Relaxed structures from a DFT study of the gas-phase reaction Ru(C2H5)Cp(CO) + Si(OH)3(Si(OH)3) → Ru(Si(OH)3)2(C2H5)Cp(CO); second reactant: a molecular model of an oxygen vacancy, surface modeled: silica

They can include metastable forms and fragments. Learned potentials proposed many of the starting structures.

A free molecule (8 C, 16 H, 7 O, 1 Ru and 2 Si atoms, singlet), relaxed in ωB97X-D3(BJ):
34
pbc="F F F"
Ru 0.298 0.365 -0.053
C 1.486 -1.129 1.04
H 1.217 -2.163 0.788
H 1.2 -0.982 2.088
C 2.999 -0.962 0.887
H 3.336 0.07 1.074
H 3.364 -1.246 -0.111
H 3.52 -1.612 1.612
C 1.184 1.819 1.436
H 2.003 1.557 2.104
C -0.207 1.618 1.71
H -0.627 1.202 2.625
C -0.94 2.085 0.58
H -2.021 2.079 0.468
C 0 2.545 -0.401
H -0.248 2.962 -1.376
C 1.313 2.393 0.145
H 2.248 2.654 -0.351
C 1.273 -0.472 -1.4
O 1.893 -0.978 -2.22
O -0.684 1.033 -3.204
H -0.307 0.513 -3.922
Si -1.181 0.124 -1.906
O -1.392 -1.372 -2.543
H -1.316 -2.098 -1.899
O -2.66 0.808 -1.52
H -3.219 0.947 -2.294
O -1.039 -1.695 2.317
H -1.872 -1.593 2.789
Si -1.212 -1.265 0.716
O -1.05 -2.69 -0.156
H -1.465 -3.456 0.257
O -2.805 -0.807 0.733
H -3.087 -0.254 -0.011

The reactants' complex (8 C, 16 H, 7 O, 1 Ru and 2 Si atoms, singlet), relaxed in ωB97X-D3(BJ):
34
pbc="F F F"
Ru 1.313 -0.795 -1.073
C 0.787 0.428 -2.68
H 0.717 1.513 -2.544
H -0.057 0.036 -3.259
C 2.121 -0.089 -3.063
H 2.14 -0.823 -3.879
H 2.909 0.666 -3.194
H 2.682 -0.721 -2.156
C 0.215 -2.652 -1.586
H -0.046 -2.957 -2.599
C 1.404 -3.026 -0.872
H 2.218 -3.634 -1.265
C 1.348 -2.462 0.426
H 2.096 -2.566 1.211
C 0.125 -1.708 0.517
H -0.214 -1.163 1.396
C -0.587 -1.853 -0.713
H -1.566 -1.425 -0.923
C 1.988 0.619 -0.082
O 2.376 1.462 0.606
O -0.889 3.033 3.438
H -1.582 3.637 3.148
Si -1.018 1.5 2.851
O 0.481 0.831 2.937
H 1.212 1.344 2.572
O -1.995 0.521 3.749
H -1.722 0.319 4.651
Si -2.07 1.502 0.781
O -3.051 2.824 0.874
H -3.46 3.133 0.059
O -1.151 1.689 -0.552
H -0.529 0.984 -0.807
O -2.904 0.085 0.607
H -3.289 -0.252 1.425
